Relaxed structures: LaAgCdP2

In LaAgCdP2, one Ag atom in 9 was replaced by Mg, Co or Ni. All runs used one cell of 45 atoms, in which the atoms and the lattice relaxed.

LaAgCdP2 (P3m1), relaxed in r2SCAN+rVV10:
{"group": "P3m1", "cell": {"a": 4.288, "c": 6.982}, "sites": [["Ag", "1c", "2/3", "1/3", 0.6561], ["Cd", "1b", "1/3", "2/3", 0.3931], ["La", "1a", 0, 0, 0.0005], ["P", "1b", "1/3", "2/3", 0.7718], ["P", "1c", "2/3", "1/3", 0.2553]]}

Mg substituting for Ag in LaAgCdP2 (P3m1), 1 in 9, relaxed in r2SCAN:
{"group": "R3m", "cell": {"a": 12.895, "c": 21.159}, "sites": [["Ag", "3a", 0, 0, 0.3347], ["Ag", "3a", 0, 0, 0.6685], ["Ag", "18c", 0.0001, 0.3343, 0.6688], ["Cd", "9b", 0.2182, 0.4365, 0.7595], ["Cd", "9b", 0.2213, 0.1107, 0.4242], ["Cd", "9b", 0.2218, 0.1109, 0.7581], ["La", "9b", 0.1091, 0.5546, 0.5532], ["La", "9b", 0.1102, 0.5551, 0.8885], ["La", "9b", 0.1108, 0.2217, 0.5556], ["Mg", "3a", 0, 0, 0.0087], ["P", "3a", 0, 0, 0.1321], ["P", "3a", 0, 0, 0.4706], ["P", "3a", 0, 0, 0.8047], ["P", "9b", 0.2174, 0.1087, 0.9671], ["P", "9b", 0.2219, 0.4438, 0.2994], ["P", "9b", 0.222, 0.111, 0.2983], ["P", "18c", 0.0007, 0.3325, 0.4709]]}

Mg substituting for Ag in LaAgCdP2 (P3m1), 1 in 9, relaxed in PBEsol:
{"group": "R3m", "cell": {"a": 12.74, "c": 20.769}, "sites": [["Ag", "3a", 0, 0, 0.3346], ["Ag", "3a", 0, 0, 0.6684], ["Ag", "18c", 0, 0.3342, 0.6687], ["Cd", "9b", 0.2188, 0.4375, 0.7602], ["Cd", "9b", 0.2217, 0.1108, 0.425], ["Cd", "9b", 0.2217, 0.1109, 0.759], ["La", "9b", 0.109, 0.5545, 0.553], ["La", "9b", 0.1102, 0.5551, 0.8884], ["La", "9b", 0.1106, 0.2212, 0.5551], ["Mg", "3a", 0, 0, 0.0078], ["P", "3a", 0, 0, 0.1333], ["P", "3a", 0, 0, 0.4702], ["P", "3a", 0, 0, 0.8049], ["P", "9b", 0.2197, 0.1099, 0.9664], ["P", "9b", 0.222, 0.444, 0.2993], ["P", "9b", 0.222, 0.111, 0.2983], ["P", "18c", 0.0006, 0.3325, 0.4708]]}

Mg substituting for Ag in LaAgCdP2 (P3m1), 1 in 9, relaxed in r2SCAN+rVV10:
{"group": "R3m", "cell": {"a": 12.841, "c": 21.05}, "sites": [["Ag", "3a", 0, 0, 0.3352], ["Ag", "3a", 0, 0, 0.669], ["Ag", "18c", 0.0001, 0.3342, 0.6693], ["Cd", "9b", 0.2183, 0.4366, 0.7595], ["Cd", "9b", 0.2213, 0.1106, 0.4242], ["Cd", "9b", 0.2218, 0.1109, 0.7581], ["La", "9b", 0.1091, 0.5545, 0.5531], ["La", "9b", 0.1103, 0.5552, 0.8884], ["La", "9b", 0.1108, 0.2216, 0.5555], ["Mg", "3a", 0, 0, 0.0085], ["P", "3a", 0, 0, 0.1322], ["P", "3a", 0, 0, 0.4705], ["P", "3a", 0, 0, 0.8046], ["P", "9b", 0.2177, 0.1088, 0.9669], ["P", "9b", 0.2219, 0.4438, 0.2993], ["P", "9b", 0.222, 0.111, 0.2982], ["P", "18c", 0.0007, 0.3325, 0.4708]]}

Co substituting for Ag in LaAgCdP2 (P3m1), 1 in 9, spin-polarized, relaxed in r2SCAN:
{"group": "R3m", "cell": {"a": 12.861, "c": 21.095}, "sites": [["Ag", "3a", 0, 0, 0.3371], ["Ag", "3a", 0, 0, 0.6699], ["Ag", "18c", 0.0024, 0.3356, 0.67], ["Cd", "9b", 0.221, 0.1105, 0.4248], ["Cd", "9b", 0.2218, 0.4436, 0.4243], ["Cd", "9b", 0.2222, 0.1111, 0.0916], ["Co", "3a", 0, 0, 0.9934], ["La", "9b", 0.1084, 0.5542, 0.2234], ["La", "9b", 0.1103, 0.2207, 0.8883], ["La", "9b", 0.1108, 0.2216, 0.2221], ["P", "3a", 0, 0, 0.1338], ["P", "3a", 0, 0, 0.4727], ["P", "3a", 0, 0, 0.8021], ["P", "9b", 0.21, 0.105, 0.9672], ["P", "9b", 0.2218, 0.4436, 0.2987], ["P", "9b", 0.2222, 0.4444, 0.9653], ["P", "18c", 0.0004, 0.3338, 0.1374]]}

Co substituting for Ag in LaAgCdP2 (P3m1), 1 in 9, spin-polarized, relaxed in PBEsol:
{"group": "R3m", "cell": {"a": 12.684, "c": 20.705}, "sites": [["Ag", "3a", 0, 0, 0.3366], ["Ag", "3a", 0, 0, 0.6689], ["Ag", "18c", 0.0028, 0.3359, 0.6693], ["Cd", "9b", 0.2204, 0.1102, 0.4255], ["Cd", "9b", 0.2214, 0.4429, 0.7589], ["Cd", "9b", 0.2217, 0.4435, 0.425], ["Co", "3a", 0, 0, 0.9988], ["La", "9b", 0.1067, 0.5534, 0.2235], ["La", "9b", 0.11, 0.2201, 0.8877], ["La", "9b", 0.1106, 0.2211, 0.2212], ["P", "3a", 0, 0, 0.1307], ["P", "3a", 0, 0, 0.4736], ["P", "3a", 0, 0, 0.8019], ["P", "9b", 0.2061, 0.1031, 0.9678], ["P", "9b", 0.2216, 0.4432, 0.2986], ["P", "9b", 0.2221, 0.4443, 0.9652], ["P", "18c", 0.0006, 0.3339, 0.1372]]}

Co substituting for Ag in LaAgCdP2 (P3m1), 1 in 9, spin-polarized, relaxed in r2SCAN+rVV10:
{"group": "R3m", "cell": {"a": 12.808, "c": 20.97}, "sites": [["Ag", "3a", 0, 0, 0.3373], ["Ag", "3a", 0, 0, 0.67], ["Ag", "18c", 0.0022, 0.3355, 0.6702], ["Cd", "9b", 0.2208, 0.1104, 0.4247], ["Cd", "9b", 0.2216, 0.4431, 0.7583], ["Cd", "9b", 0.2218, 0.4436, 0.4243], ["Co", "3a", 0, 0, 0.9964], ["La", "9b", 0.1081, 0.5541, 0.2233], ["La", "9b", 0.1102, 0.2204, 0.8883], ["La", "9b", 0.1107, 0.2214, 0.2216], ["P", "3a", 0, 0, 0.132], ["P", "3a", 0, 0, 0.4726], ["P", "3a", 0, 0, 0.8022], ["P", "9b", 0.2101, 0.105, 0.9672], ["P", "9b", 0.2217, 0.4434, 0.2985], ["P", "9b", 0.2222, 0.1111, 0.2984], ["P", "18c", 0.0001, 0.3328, 0.4707]]}

Ni substituting for Ag in LaAgCdP2 (P3m1), 1 in 9, spin-polarized, relaxed in r2SCAN:
{"group": "R3m", "cell": {"a": 12.834, "c": 21.171}, "sites": [["Ag", "3a", 0, 0, 0.3382], ["Ag", "3a", 0, 0, 0.6699], ["Ag", "18c", 0.0043, 0.3365, 0.6697], ["Cd", "9b", 0.2157, 0.1078, 0.0909], ["Cd", "9b", 0.2213, 0.1106, 0.4252], ["Cd", "9b", 0.2215, 0.443, 0.4243], ["La", "9b", 0.108, 0.554, 0.2234], ["La", "9b", 0.1108, 0.5554, 0.5533], ["La", "9b", 0.1108, 0.2217, 0.2231], ["Ni", "3a", 0, 0, 0.9834], ["P", "3a", 0, 0, 0.1405], ["P", "3a", 0, 0, 0.4736], ["P", "3a", 0, 0, 0.8018], ["P", "9b", 0.2059, 0.1029, 0.9674], ["P", "9b", 0.222, 0.4439, 0.2995], ["P", "9b", 0.222, 0.444, 0.9664], ["P", "18c", 0.0003, 0.334, 0.804]]}

Ni substituting for Ag in LaAgCdP2 (P3m1), 1 in 9, spin-polarized, relaxed in PBEsol:
{"group": "R3m", "cell": {"a": 12.67, "c": 20.791}, "sites": [["Ag", "3a", 0, 0, 0.3379], ["Ag", "3a", 0, 0, 0.6691], ["Ag", "18c", 0.0042, 0.3365, 0.6692], ["Cd", "9b", 0.2157, 0.1078, 0.0913], ["Cd", "9b", 0.2209, 0.1104, 0.4262], ["Cd", "9b", 0.2215, 0.4429, 0.425], ["La", "9b", 0.1072, 0.5536, 0.2232], ["La", "9b", 0.1109, 0.2218, 0.2226], ["La", "9b", 0.111, 0.5555, 0.553], ["Ni", "3a", 0, 0, 0.9838], ["P", "3a", 0, 0, 0.1407], ["P", "3a", 0, 0, 0.4739], ["P", "3a", 0, 0, 0.8016], ["P", "9b", 0.2056, 0.1028, 0.9673], ["P", "9b", 0.222, 0.4439, 0.9666], ["P", "9b", 0.222, 0.444, 0.2995], ["P", "18c", 0.0004, 0.3328, 0.1372]]}

Ni substituting for Ag in LaAgCdP2 (P3m1), 1 in 9, spin-polarized, relaxed in r2SCAN+rVV10:
{"group": "R3m", "cell": {"a": 12.78, "c": 21.057}, "sites": [["Ag", "3a", 0, 0, 0.3385], ["Ag", "3a", 0, 0, 0.6701], ["Ag", "18c", 0.0042, 0.3364, 0.67], ["Cd", "9b", 0.2161, 0.1081, 0.0909], ["Cd", "9b", 0.2211, 0.1106, 0.4252], ["Cd", "9b", 0.2215, 0.4431, 0.4243], ["La", "9b", 0.1078, 0.5539, 0.2233], ["La", "9b", 0.1108, 0.5554, 0.5533], ["La", "9b", 0.1108, 0.2217, 0.2228], ["Ni", "3a", 0, 0, 0.985], ["P", "3a", 0, 0, 0.1398], ["P", "3a", 0, 0, 0.4736], ["P", "3a", 0, 0, 0.8018], ["P", "9b", 0.2061, 0.103, 0.9673], ["P", "9b", 0.2219, 0.4439, 0.2993], ["P", "9b", 0.222, 0.444, 0.9662], ["P", "18c", 0.0003, 0.334, 0.8039]]}
